Relaxed crystal structures

YPt4Al4 (P63/mmc), relaxed in r2SCAN:
{"group": "P6_3/mmc", "cell": {"a": 4.276, "c": 19.527}, "sites": [["Y", "2c", "1/3", "2/3", 0.25], ["Pt", "4f", "1/3", "2/3", 0.0879], ["Pt", "4f", "1/3", "2/3", 0.6707], ["Al", "4e", 0, 0, 0.132], ["Al", "4f", "1/3", "2/3", 0.5391]]}

YPt4Be4 (P42/nmc), relaxed in r2SCAN:
{"group": "P4_2/nmc", "origin": 1, "cell": {"a": 5.629, "c": 7.753}, "sites": [["Y", "2b", 0, 0, 0.5], ["Pt", "8g", 0, 0.2548, 0.1385], ["Be", "8g", 0, 0.3101, 0.8347]]}

YRh4Si4 (I4/mmm), relaxed in r2SCAN:
{"group": "I4/mmm", "cell": {"a": 4.045, "c": 16.112}, "sites": [["Y", "2a", 0, 0, 0], ["Si", "4e", 0, 0, 0.2453], ["Si", "4e", 0, 0, 0.4289], ["Rh", "8g", 0, 0.5, 0.1606]]}

YPt4Al4 (P4/nmm), relaxed in r2SCAN:
{"group": "P4/nmm", "origin": 2, "cell": {"a": 4.253, "c": 16.508}, "sites": [["Y", "2c", 0.25, 0.25, 0.2539], ["Pt", "2c", 0.25, 0.25, 0.0057], ["Pt", "2c", 0.25, 0.25, 0.8235], ["Pt", "4f", 0.75, 0.25, 0.4077], ["Al", "4f", 0.75, 0.25, 0.0963], ["Al", "2c", 0.25, 0.25, 0.6771], ["Al", "2c", 0.25, 0.25, 0.4949]]}

YPt4Al4 (P4/nmm), relaxed in r2SCAN:
{"group": "P4/nmm", "origin": 2, "cell": {"a": 4.318, "c": 16.057}, "sites": [["Y", "2c", 0.25, 0.25, 0.1597], ["Pt", "2c", 0.25, 0.25, 0.921], ["Pt", "4f", 0.75, 0.25, 0.3141], ["Pt", "2b", 0.75, 0.25, 0.5], ["Al", "2a", 0.75, 0.25, 0], ["Al", "2c", 0.25, 0.25, 0.7722], ["Al", "2c", 0.25, 0.25, 0.4009], ["Al", "2c", 0.25, 0.25, 0.5926]]}

YPt4Al4 (P4/nmm), relaxed in r2SCAN:
{"group": "P4/nmm", "origin": 2, "cell": {"a": 4.193, "c": 17.006}, "sites": [["Y", "2c", 0.25, 0.25, 0.152], ["Al", "2c", 0.25, 0.25, 0.9205], ["Al", "4f", 0.75, 0.25, 0.3056], ["Al", "2b", 0.75, 0.25, 0.5], ["Pt", "2a", 0.75, 0.25, 0], ["Pt", "2c", 0.25, 0.25, 0.7768], ["Pt", "2c", 0.25, 0.25, 0.3915], ["Pt", "2c", 0.25, 0.25, 0.5875]]}

YPt4Al4 (R-3m), relaxed in r2SCAN:
{"group": "R-3m", "cell": {"a": 4.198, "c": 31.132}, "sites": [["Y", "3a", 0, 0, 0], ["Pt", "6c", 0, 0, 0.1118], ["Pt", "6c", 0, 0, 0.2745], ["Al", "6c", 0, 0, 0.411], ["Al", "6c", 0, 0, 0.1913]]}

YPt4Be4 (P4/nmm), relaxed in r2SCAN:
{"group": "P4/nmm", "origin": 2, "cell": {"a": 3.918, "c": 15.762}, "sites": [["Y", "2c", 0.25, 0.25, 0.253], ["Pt", "2c", 0.25, 0.25, 0.0054], ["Pt", "2c", 0.25, 0.25, 0.8231], ["Pt", "4f", 0.75, 0.25, 0.4065], ["Be", "4f", 0.75, 0.25, 0.0917], ["Be", "2c", 0.25, 0.25, 0.6758], ["Be", "2c", 0.25, 0.25, 0.4967]]}

YPt4Be4 (P4/nmm), relaxed in PBEsol:
{"group": "P4/nmm", "origin": 2, "cell": {"a": 3.896, "c": 15.688}, "sites": [["Y", "2c", 0.25, 0.25, 0.253], ["Pt", "2c", 0.25, 0.25, 0.0046], ["Pt", "2c", 0.25, 0.25, 0.823], ["Pt", "4f", 0.75, 0.25, 0.4064], ["Be", "4f", 0.75, 0.25, 0.0921], ["Be", "2c", 0.25, 0.25, 0.6763], ["Be", "2c", 0.25, 0.25, 0.4969]]}

YPt4Al4 (P63/mmc), relaxed in PBEsol:
{"group": "P6_3/mmc", "cell": {"a": 4.27, "c": 19.347}, "sites": [["Y", "2c", "1/3", "2/3", 0.25], ["Pt", "4f", "1/3", "2/3", 0.0892], ["Pt", "4f", "1/3", "2/3", 0.6718], ["Al", "4e", 0, 0, 0.1333], ["Al", "4f", "1/3", "2/3", 0.5392]]}
